Relaxed structures from a DFT study of F on Te's site at the coherent twin boundary on (111) in CdTe (F-43m)

They can include metastable forms and reference structures, such as a clean host or a free molecule. Learned potentials proposed many of the starting structures, and made any amorphous part.

A guest at one site (Cd120FTe119, charge +1), relaxed in r2SCAN:
240
Lattice="13.9106 -8.0313 0 0 16.0625 0 0 0 37.8799" pbc="T T T"
Cd 4.637 -0.013 0.001
Cd 2.363 3.957 0.089
Cd 6.912 3.957 0.088
Te 11.6 -4.054 2.829
Te 9.284 -0.025 2.83
Te 11.586 3.977 2.83
Te 0.012 7.983 2.83
Te 4.638 8.018 2.808
Te 9.264 7.983 2.831
Te 13.902 8.007 2.83
Te 2.304 11.98 2.811
Te 6.972 11.98 2.811
Te 4.638 -0.084 2.87
Te 2.406 3.925 2.974
Te 6.869 3.925 2.974
Cd 6.99 -1.417 3.727
Cd 2.347 6.659 3.733
Cd 6.929 6.659 3.733
Cd 2.285 14.645 3.727
Cd 13.907 -5.378 3.776
Cd 11.596 -1.377 3.76
Cd 13.898 2.627 3.776
Cd 9.279 2.653 3.777
Cd 11.59 6.654 3.761
Cd 4.638 10.692 3.771
Cd 9.288 10.659 3.776
Cd 4.637 2.476 4.022
F 4.637 1.975 6.382
Te 9.355 -5.314 6.616
Te 6.917 -1.369 6.566
Te 11.605 -1.321 6.604
Te 0.162 2.676 6.616
Te 9.113 2.677 6.616
Te 13.831 2.717 6.616
Te 2.26 6.741 6.593
Te 7.015 6.741 6.593
Te 11.58 6.711 6.604
Te 4.638 10.657 6.61
Te 2.358 14.694 6.566
Cd 2.557 1.308 7.399
Cd 6.718 1.308 7.399
Cd 11.693 -6.674 7.562
Cd 13.891 -2.687 7.605
Cd 9.284 -2.627 7.57
Cd 11.493 1.357 7.562
Cd 9.295 5.344 7.606
Cd 13.901 5.404 7.569
Cd 2.242 9.435 7.567
Cd 7.033 9.434 7.567
Cd 4.638 13.319 7.556
Cd 4.638 6.046 7.817
Te 2.386 1.399 10.256
Te 6.888 1.399 10.256
Te 11.614 -6.653 10.397
Te 4.637 -2.656 10.385
Te 9.264 -2.626 10.402
Te 11.571 1.379 10.397
Te -0.001 5.395 10.427
Te 9.276 5.395 10.427
Te 2.307 9.417 10.405
Te 6.967 9.417 10.405
Te 0.011 13.437 10.401
Te 4.637 5.408 10.502
Cd 2.34 -1.267 11.307
Cd 6.935 -1.267 11.307
Cd 0.048 2.696 11.308
Cd 9.226 2.696 11.309
Cd 9.292 -5.306 11.357
Cd 11.578 -1.294 11.368
Cd 4.637 2.669 11.395
Cd 13.892 2.726 11.357
Cd 11.606 6.737 11.368
Cd 2.287 6.763 11.407
Cd 6.987 6.763 11.407
Cd 4.637 10.74 11.368
Te 2.323 -1.288 14.145
Te 6.951 -1.288 14.145
Te 0.023 2.694 14.147
Te 9.251 2.694 14.147
Te 9.283 -5.314 14.186
Te 11.594 -1.305 14.195
Te 4.637 2.719 14.2
Te 13.901 2.717 14.186
Te 2.313 6.738 14.225
Te 6.961 6.738 14.225
Te 11.59 6.726 14.195
Te 4.637 10.747 14.193
Cd 6.961 -3.964 15.123
Cd 11.618 -3.992 15.125
Cd 0.007 0.027 15.14
Cd 4.637 0.027 15.14
Cd 9.267 0.027 15.141
Cd 11.566 4.039 15.125
Cd 2.313 12.099 15.123
Cd 13.898 0.048 15.162
Cd 2.305 4.051 15.151
Cd 6.969 4.05 15.151
Cd 4.637 8.078 15.168
Cd 9.286 8.079 15.163
Te 6.957 -3.985 17.96
Te 11.603 -3.996 17.962
Te 0.003 0.021 17.971
Te 4.637 0.022 17.97
Te 9.271 0.021 17.971
Te 13.906 0.028 17.991
Te 2.318 4.037 17.981
Te 6.955 4.037 17.981
Te 11.581 4.036 17.962
Te 4.637 8.061 17.995
Te 9.278 8.059 17.991
Te 2.316 12.077 17.96
Cd 11.601 -6.666 18.934
Cd 4.636 -2.657 18.926
Cd 9.281 -2.66 18.92
Cd 2.319 1.358 18.932
Cd 6.954 1.357 18.932
Cd 11.583 1.365 18.934
Cd 0 5.377 18.935
Cd 4.637 5.378 18.934
Cd 9.274 5.377 18.936
Cd 13.903 5.371 18.92
Cd 2.315 9.405 18.933
Cd 6.959 9.405 18.933
Te 11.596 -6.679 21.769
Te 4.636 -2.665 21.763
Te 9.275 -2.667 21.758
Te 2.319 1.35 21.767
Te 6.954 1.349 21.767
Te 11.588 1.352 21.769
Te 0 5.366 21.771
Te 4.636 5.366 21.77
Te 9.273 5.366 21.771
Te 13.908 5.365 21.758
Te 2.316 9.387 21.769
Te 6.956 9.387 21.769
Cd 9.276 -5.341 22.719
Cd 2.315 -1.33 22.714
Cd 6.957 -1.33 22.714
Cd 11.589 -1.327 22.717
Cd 0.003 2.688 22.722
Cd 4.636 2.688 22.719
Cd 9.27 2.688 22.722
Cd 13.907 2.69 22.719
Cd 2.318 6.708 22.717
Cd 6.954 6.708 22.717
Cd 11.594 6.704 22.717
Cd 4.636 10.721 22.72
Te 9.275 -5.353 25.558
Te 2.316 -1.337 25.554
Te 6.957 -1.337 25.554
Te 11.591 -1.338 25.557
Te 0.001 2.675 25.561
Te 4.636 2.677 25.558
Te 9.271 2.675 25.561
Te 13.908 2.678 25.558
Te 2.319 6.694 25.557
Te 6.954 6.694 25.557
Te 11.592 6.694 25.557
Te 4.636 10.709 25.559
Cd 6.955 -4.014 26.506
Cd 11.594 -4.015 26.508
Cd 4.636 -0.002 26.507
Cd 9.274 -0.002 26.516
Cd 2.319 4.016 26.509
Cd 6.954 4.016 26.509
Cd 11.589 4.016 26.508
Cd 0 8.03 26.508
Cd 4.636 8.031 26.512
Cd 9.273 8.03 26.508
Cd 13.909 8.029 26.516
Cd 2.317 12.049 26.506
Te 11.596 -4.027 29.356
Te 4.637 -0.012 29.357
Te 9.281 -0.015 29.366
Te 2.319 4.002 29.358
Te 6.955 4.002 29.358
Te 11.588 4.004 29.356
Te 0.004 8.018 29.357
Te 4.637 8.02 29.361
Te 9.27 8.018 29.357
Te 13.904 8.017 29.366
Te 2.318 12.04 29.354
Te 6.956 12.04 29.354
Cd 11.602 -1.355 30.31
Cd 6.956 -1.347 30.304
Cd 0.001 2.664 30.304
Cd 4.637 2.663 30.303
Cd 9.273 2.664 30.304
Cd 2.32 6.677 30.304
Cd 6.954 6.677 30.304
Cd 11.583 6.677 30.31
Cd 0 10.697 30.29
Cd 4.637 10.702 30.294
Cd 9.274 10.697 30.29
Cd 2.318 14.715 30.304
Te -0.001 10.689 33.135
Te 4.637 10.697 33.14
Te 9.274 10.689 33.135
Te 6.958 -1.355 33.152
Te 11.614 -1.372 33.158
Te 0 2.652 33.153
Te 4.637 2.652 33.151
Te 9.274 2.652 33.153
Te 2.323 6.663 33.153
Te 6.95 6.663 33.152
Te 11.57 6.659 33.158
Te 2.316 14.707 33.152
Cd 9.28 -2.698 34.075
Cd 2.318 1.32 34.096
Cd 6.955 1.32 34.096
Cd 11.597 1.311 34.075
Cd 0.02 5.319 34.122
Cd 4.637 5.323 34.102
Cd 9.254 5.319 34.122
Cd 13.904 5.333 34.076
Cd 2.319 9.348 34.062
Cd 6.955 9.348 34.062
Cd 11.587 9.342 34.075
Cd 4.637 13.372 34.091
Te 9.286 -2.709 36.925
Te 11.601 1.303 36.924
Te 13.899 5.322 36.925
Te 2.316 9.338 36.91
Te 6.959 9.338 36.91
Te 11.584 9.334 36.924
Te 4.637 13.368 36.944
Te 2.316 1.311 36.952
Te 6.958 1.311 36.952
Te 0.046 5.296 36.98
Te 4.637 5.314 36.961
Te 9.228 5.297 36.98
Cd 4.637 8.01 37.837
Cd 2.313 12.013 37.841
Cd 6.962 12.013 37.841
Cd 11.604 -4.051 37.858
Cd 9.285 -0.034 37.862
Cd 11.581 3.98 37.858
Cd 0.007 7.993 37.859
Cd 9.268 7.993 37.859
Cd 13.9 7.997 37.862

A guest at one site (Cd120FTe119, charge +1), relaxed in r2SCAN:
240
Lattice="13.9106 -8.0313 0 0 16.0625 0 0 0 37.8799" pbc="T T T"
Cd 13.906 -0.01 -0.003
Cd 6.946 4.011 -0.003
Cd 11.575 4.005 -0.003
Cd 9.255 8.023 -0.003
Cd 6.943 12.049 -0.003
Te 11.576 -4.032 2.836
Te 4.617 -0.011 2.844
Te 9.257 -0.012 2.842
Te 13.906 -0.022 2.845
Te 2.3 4.003 2.844
Te 6.938 4.005 2.847
Te 11.56 3.992 2.846
Te 4.618 8.021 2.842
Te 9.238 8.014 2.846
Te 13.89 8.019 2.833
Te 2.297 12.04 2.836
Te 6.934 12.053 2.845
Cd 13.893 -5.371 3.781
Cd 11.577 -1.354 3.769
Cd 6.938 -1.334 3.801
Cd 4.619 2.666 3.774
Cd 9.243 2.654 3.805
Cd 13.89 2.66 3.764
Cd 2.314 6.674 3.801
Cd 6.921 6.676 3.805
Cd 11.568 6.678 3.756
Cd 4.617 10.702 3.768
Cd 9.249 10.698 3.764
Cd 2.295 14.716 3.781
Te 13.888 -5.373 6.632
Te 11.568 -1.355 6.617
Te 4.607 2.66 6.634
Te 13.886 2.652 6.613
Te 11.563 6.676 6.604
Te 4.61 10.696 6.617
Te 9.239 10.699 6.613
Te 2.291 14.714 6.632
Te 6.927 -1.319 6.657
Te 9.218 2.644 6.661
Te 2.321 6.658 6.657
Te 6.899 6.661 6.66
Cd 9.248 5.339 7.54
Cd 13.878 5.331 7.539
Cd 11.555 9.353 7.539
Cd 9.244 -2.686 7.554
Cd 13.885 -2.689 7.557
Cd 2.301 1.328 7.576
Cd 11.564 1.322 7.555
Cd 2.296 9.348 7.554
Cd 6.927 9.354 7.555
Cd 4.614 13.369 7.557
Cd 6.888 1.343 7.666
Cd 4.608 5.293 7.665
Te 9.241 -2.688 10.411
Te 13.888 -2.686 10.412
Te 2.247 1.297 10.45
Te 11.548 1.317 10.412
Te 9.264 5.349 10.398
Te 13.859 5.309 10.395
Te 2.293 9.346 10.411
Te 6.914 9.342 10.412
Te 11.528 9.347 10.395
Te 4.617 13.37 10.412
Te 6.838 1.372 10.555
Te 4.607 5.235 10.554
Cd 13.827 -5.368 11.314
Cd 11.564 -1.361 11.348
Cd 9.238 2.683 11.316
Cd 6.943 6.659 11.316
Cd 4.604 10.695 11.348
Cd 2.264 14.658 11.314
Cd 6.938 -1.353 11.353
Cd 13.875 2.639 11.353
Cd 2.298 6.684 11.353
Cd 11.579 6.685 11.363
Cd 9.224 10.696 11.353
Cd 4.466 2.577 11.6
F 4.037 2.33 13.956
Te 9.271 -5.269 14.194
Te 2.274 -1.313 14.154
Te 11.61 -1.325 14.19
Te 6.872 -1.2 14.193
Te 0.001 2.624 14.154
Te 9.353 2.643 14.175
Te 2.397 6.55 14.193
Te 11.555 6.67 14.203
Te 6.967 6.776 14.175
Te 0.074 10.662 14.194
Te 4.658 10.715 14.19
Cd 4.496 0.197 14.981
Cd 2.42 3.793 14.981
Cd 11.634 -3.992 15.147
Cd 6.931 -3.918 15.137
Cd 11.689 3.983 15.149
Cd 0.073 7.96 15.136
Cd 9.295 8.129 15.149
Cd 2.361 12.069 15.147
Cd 9.275 -0.036 15.173
Cd 4.608 8.048 15.173
Cd 13.858 7.999 15.156
Cd 7.559 4.363 15.377
Te 4.656 0.111 17.832
Te 2.426 3.975 17.832
Te 6.987 -3.966 17.966
Te 11.645 -4.011 17.974
Te 0.025 0.013 17.983
Te 9.325 0.003 17.991
Te 11.627 4.022 17.982
Te 0.059 8.032 17.966
Te 4.666 8.073 17.991
Te 9.298 8.056 17.982
Te 2.35 12.089 17.974
Te 6.995 4.037 18.055
Cd 11.623 -6.682 18.946
Cd 9.327 -2.678 18.942
Cd 4.668 -2.582 18.853
Cd 6.996 1.308 18.92
Cd 11.653 1.343 18.935
Cd 2.346 1.354 18.937
Cd 0.099 5.331 18.852
Cd 4.633 5.403 18.92
Cd 2.345 9.414 18.942
Cd 6.991 9.419 18.935
Cd 0.026 13.405 18.946
Cd 9.344 5.393 18.981
Te 4.667 -2.627 21.699
Te 6.977 1.35 21.746
Te 0.059 5.354 21.699
Te 4.658 5.366 21.746
Te 11.618 -6.677 21.774
Te 9.309 -2.668 21.768
Te 11.627 1.343 21.762
Te 2.346 1.354 21.754
Te 9.307 5.373 21.796
Te 2.344 9.395 21.768
Te 6.977 9.397 21.763
Te 0.027 13.4 21.774
Cd 9.299 -5.342 22.73
Cd 2.353 -1.326 22.713
Cd 6.984 -1.327 22.712
Cd 11.652 -1.346 22.691
Cd 0.028 2.699 22.713
Cd 4.662 2.691 22.714
Cd 9.303 2.678 22.711
Cd 2.343 6.711 22.712
Cd 6.971 6.717 22.711
Cd 11.63 6.714 22.742
Cd 0.024 10.724 22.73
Cd 4.66 10.762 22.691
Te 2.34 -1.326 25.545
Te 6.974 -1.329 25.542
Te 11.621 -1.337 25.529
Te 0.022 2.69 25.545
Te 4.656 2.688 25.545
Te 9.29 2.682 25.544
Te 2.336 6.704 25.542
Te 6.968 6.704 25.544
Te 4.653 10.732 25.529
Te 9.29 -5.344 25.559
Te 11.611 6.704 25.568
Te 0.016 10.718 25.559
Cd 6.969 -4.005 26.508
Cd 11.613 -4.006 26.509
Cd 0.023 0.013 26.509
Cd 4.657 0.011 26.507
Cd 9.301 0.001 26.495
Cd 2.338 4.028 26.507
Cd 6.973 4.026 26.506
Cd 11.605 4.021 26.512
Cd 0.016 8.037 26.508
Cd 9.285 8.04 26.512
Cd 4.651 8.054 26.494
Cd 2.336 12.06 26.509
Te 6.964 -4.01 29.348
Te 11.603 -4.011 29.349
Te 0.012 0.006 29.35
Te 4.648 0.005 29.347
Te 9.287 0.002 29.338
Te 2.33 4.021 29.347
Te 6.967 4.021 29.347
Te 0.01 8.034 29.348
Te 4.647 8.04 29.338
Te 2.329 12.053 29.349
Te 11.6 4.019 29.352
Te 9.282 8.035 29.352
Cd 9.283 -5.349 30.299
Cd 2.33 -1.333 30.302
Cd 6.968 -1.332 30.297
Cd 11.602 -1.335 30.301
Cd 0.011 2.683 30.302
Cd 4.648 2.682 30.299
Cd 9.282 2.677 30.3
Cd 2.332 6.699 30.297
Cd 6.96 6.699 30.3
Cd 11.603 6.698 30.299
Cd 0.01 10.712 30.299
Cd 4.646 10.713 30.301
Te 9.272 -5.354 33.139
Te 13.909 -5.355 33.141
Te 6.956 -1.337 33.137
Te 11.591 -1.339 33.14
Te 4.636 2.677 33.138
Te 9.273 2.675 33.139
Te 2.319 6.693 33.137
Te 6.952 6.694 33.139
Te 11.59 6.692 33.138
Te -0.001 10.707 33.138
Te 4.636 10.708 33.139
Te 2.316 14.724 33.141
Cd 4.636 -2.676 34.083
Cd 9.272 -2.677 34.087
Cd 2.318 1.339 34.086
Cd 6.953 1.338 34.088
Cd 11.592 1.337 34.089
Cd 0 5.354 34.083
Cd 4.635 5.353 34.088
Cd 9.271 5.353 34.083
Cd 13.907 5.352 34.087
Cd 2.317 9.369 34.086
Cd 6.954 9.371 34.089
Cd 11.588 9.368 34.087
Te 9.264 -2.682 36.931
Te 13.902 -2.684 36.927
Te 2.309 1.334 36.93
Te 6.945 1.335 36.932
Te 11.586 1.329 36.933
Te 4.627 5.348 36.932
Te 9.262 5.348 36.928
Te 13.894 5.346 36.931
Te 2.309 9.365 36.93
Te 6.943 9.37 36.933
Te 11.576 9.361 36.931
Te 4.626 13.383 36.927
Cd 11.583 -4.024 37.869
Cd 4.627 -0.005 37.875
Cd 9.263 -0.005 37.873
Cd 2.308 4.01 37.875
Cd 4.626 8.025 37.873
Cd 13.899 8.025 37.865
Cd 2.306 12.044 37.869

A guest at one site (Cd120FTe119, charge +1), relaxed in r2SCAN:
240
Lattice="13.9106 -8.0313 0 0 16.0625 0 0 0 37.8799" pbc="T T T"
Cd 0 15.864 0.235
F 0 15.366 2.595
Te 6.96 -3.994 2.821
Te 11.526 -3.964 2.806
Te 4.475 -0.005 2.828
Te 9.198 0.04 2.828
Te 6.95 4.038 2.821
Te 11.636 3.991 2.786
Te 2.385 4.066 2.805
Te 0 7.988 2.832
Te 9.436 8.026 2.828
Te 4.712 8.071 2.828
Te 2.274 12.022 2.786
Cd 11.835 6.669 3.619
Cd 2.078 14.699 3.62
Cd 6.859 -1.312 3.771
Cd 11.518 -1.271 3.781
Cd 4.666 2.661 3.803
Cd 9.273 2.726 3.777
Cd 7.052 6.719 3.771
Cd 2.392 6.76 3.78
Cd -0.001 10.647 3.785
Cd 9.244 10.691 3.803
Cd 4.638 10.757 3.777
Cd 0 3.371 4.009
Te 2.231 -1.268 6.47
Te 11.679 6.763 6.47
Te 9.255 -5.307 6.621
Te 6.929 -1.287 6.6
Te 11.583 -1.307 6.613
Te 4.657 2.724 6.62
Te 9.294 2.726 6.604
Te 2.328 6.725 6.613
Te 6.982 6.745 6.6
Te 0 10.738 6.612
Te 4.617 10.757 6.604
Te 0 2.718 6.686
Cd 4.571 -2.604 7.491
Cd 9.34 5.427 7.491
Cd 9.25 -2.623 7.573
Cd 2.365 1.358 7.559
Cd 6.978 1.387 7.576
Cd 11.597 1.371 7.577
Cd 0 5.431 7.618
Cd 4.661 5.409 7.573
Cd 2.314 9.402 7.577
Cd 6.933 9.419 7.576
Cd 11.547 9.389 7.559
Cd 0 13.415 7.578
Te 4.613 -2.629 10.342
Te 9.297 5.402 10.342
Te 11.592 -6.669 10.39
Te 9.264 -2.644 10.405
Te 2.32 1.363 10.39
Te 6.964 1.376 10.406
Te 11.591 1.37 10.409
Te 0 5.397 10.437
Te 4.647 5.387 10.406
Te 2.32 9.401 10.409
Te 6.947 9.407 10.406
Te 0 13.415 10.401
Cd 6.932 -1.31 11.341
Cd 9.28 2.735 11.344
Cd 6.978 6.722 11.342
Cd 4.63 10.766 11.344
Cd 9.273 -5.325 11.354
Cd 2.317 -1.31 11.366
Cd 11.576 -1.302 11.375
Cd 0 2.704 11.351
Cd 4.638 2.706 11.354
Cd 2.335 6.729 11.375
Cd 11.594 6.721 11.366
Cd 0 10.735 11.363
Te 9.276 -5.333 14.186
Te 2.319 -1.318 14.193
Te 6.949 -1.318 14.176
Te 11.589 -1.315 14.203
Te 0.001 2.697 14.183
Te 4.635 2.698 14.187
Te 9.273 2.708 14.178
Te 2.323 6.717 14.203
Te 6.963 6.714 14.176
Te 11.593 6.713 14.193
Te 0.001 10.732 14.194
Te 4.639 10.74 14.178
Cd 6.958 -3.992 15.141
Cd 11.593 -3.997 15.146
Cd 0 0.022 15.145
Cd 4.638 0.022 15.145
Cd 9.264 0.029 15.134
Cd 2.318 4.035 15.146
Cd 6.954 4.039 15.142
Cd 11.59 4.035 15.148
Cd 0 8.055 15.15
Cd 4.648 8.06 15.134
Cd 9.273 8.054 15.145
Cd 2.321 12.066 15.148
Te 6.957 -4.004 17.977
Te 11.593 -4.005 17.981
Te 0.001 0.011 17.981
Te 4.638 0.012 17.981
Te 9.271 0.014 17.972
Te 2.319 4.026 17.981
Te 6.955 4.027 17.978
Te 11.592 4.026 17.983
Te 0.001 8.043 17.985
Te 4.641 8.046 17.972
Te 9.274 8.043 17.98
Te 2.32 12.057 17.983
Cd 11.593 -6.682 18.933
Cd 4.639 -2.666 18.931
Cd 9.274 -2.663 18.928
Cd 2.32 1.349 18.933
Cd 11.59 1.347 18.933
Cd 6.956 1.351 18.933
Cd 0.001 5.364 18.932
Cd 4.638 5.369 18.928
Cd 9.273 5.365 18.931
Cd 2.323 9.379 18.933
Cd 6.957 9.382 18.933
Cd 0.001 13.396 18.932
Te 11.593 -6.693 21.772
Te 4.637 -2.676 21.771
Te 9.273 -2.676 21.768
Te 2.319 1.338 21.772
Te 6.957 1.338 21.773
Te 11.591 1.337 21.773
Te 0.001 5.354 21.772
Te 4.639 5.356 21.769
Te 9.275 5.355 21.771
Te 2.321 9.369 21.773
Te 6.955 9.37 21.773
Te 0.001 13.386 21.771
Cd 9.274 -5.353 22.715
Cd 2.319 -1.339 22.719
Cd 6.955 -1.34 22.721
Cd 11.593 -1.341 22.719
Cd 0.001 2.676 22.718
Cd 4.638 2.678 22.715
Cd 9.274 2.679 22.721
Cd 2.32 6.69 22.719
Cd 6.957 6.691 22.721
Cd 11.593 6.692 22.719
Cd 0.001 10.707 22.716
Cd 4.638 10.71 22.721
Te 6.953 -1.354 25.565
Te 11.593 -1.354 25.563
Te 0.001 2.664 25.562
Te 4.635 2.664 25.56
Te 9.272 2.67 25.565
Te 2.318 6.678 25.563
Te 6.958 6.678 25.565
Te 11.593 6.682 25.563
Te 0 10.701 25.56
Te 4.64 10.702 25.565
Te 9.276 10.696 25.56
Te 2.319 14.713 25.563
Cd 11.593 -4.032 26.513
Cd 4.636 -0.011 26.512
Cd 9.273 -0.011 26.499
Cd 2.318 3.999 26.513
Cd 6.949 4 26.518
Cd 11.593 4.005 26.512
Cd 0 8.023 26.503
Cd 4.638 8.02 26.499
Cd 9.275 8.02 26.512
Cd 2.319 12.036 26.512
Cd 6.963 12.031 26.519
Cd 0.001 16.05 26.511
Te 11.597 -4.045 29.367
Te 4.637 -0.025 29.366
Te 9.273 -0.02 29.35
Te 2.314 3.986 29.367
Te 6.934 3.982 29.373
Te 11.59 3.999 29.366
Te 0 8.019 29.355
Te 4.638 8.011 29.35
Te 9.274 8.006 29.366
Te 2.321 12.03 29.366
Te 6.977 12.013 29.373
Te 0 16.038 29.366
Cd 6.96 -1.366 30.29
Cd 11.593 -1.36 30.278
Cd 0 2.646 30.318
Cd 4.618 2.642 30.336
Cd 9.268 2.656 30.29
Cd 2.318 6.671 30.279
Cd 6.951 6.665 30.29
Cd 11.593 6.675 30.31
Cd 0 10.694 30.306
Cd 4.644 10.687 30.291
Cd 9.293 10.673 30.336
Cd 2.319 14.706 30.31
Te 6.963 -1.375 33.139
Te 11.589 -1.37 33.126
Te 9.262 2.644 33.139
Te 2.321 6.661 33.126
Te 6.948 6.657 33.139
Te 4.648 10.675 33.14
Te 0 2.638 33.176
Te 4.592 2.619 33.193
Te 11.59 6.665 33.166
Te 0 10.691 33.158
Te 9.319 10.65 33.193
Te 2.321 14.696 33.166
Cd 9.279 -2.716 34.072
Cd 6.944 1.303 34.073
Cd 11.586 1.304 34.057
Cd 0 5.333 34.054
Cd 4.632 5.316 34.072
Cd 9.263 5.319 34.075
Cd 2.324 9.336 34.057
Cd 6.966 9.334 34.073
Cd 4.647 13.35 34.076
Cd 0 13.372 34.095
Cd 2.275 1.28 34.181
Cd 11.636 9.312 34.182
Te 9.282 -2.725 36.923
Te 6.947 1.302 36.925
Te 11.577 1.274 36.907
Te 0 5.344 36.905
Te 4.628 5.306 36.923
Te 9.266 5.329 36.923
Te 2.332 9.306 36.907
Te 6.963 9.333 36.925
Te 4.644 13.36 36.924
Te 0 13.304 36.964
Te 2.231 1.25 37.067
Te 11.679 9.282 37.067
Cd 11.618 -4.047 37.826
Cd 11.56 3.939 37.826
Cd 2.293 3.985 37.826
Cd 2.35 11.97 37.826
Cd 4.64 -0.024 37.868
Cd 9.26 -0.049 37.867
Cd 6.955 3.979 37.857
Cd 0 8.018 37.871
Cd 4.65 7.982 37.867
Cd 9.27 8.007 37.868
Cd 6.955 12.01 37.857
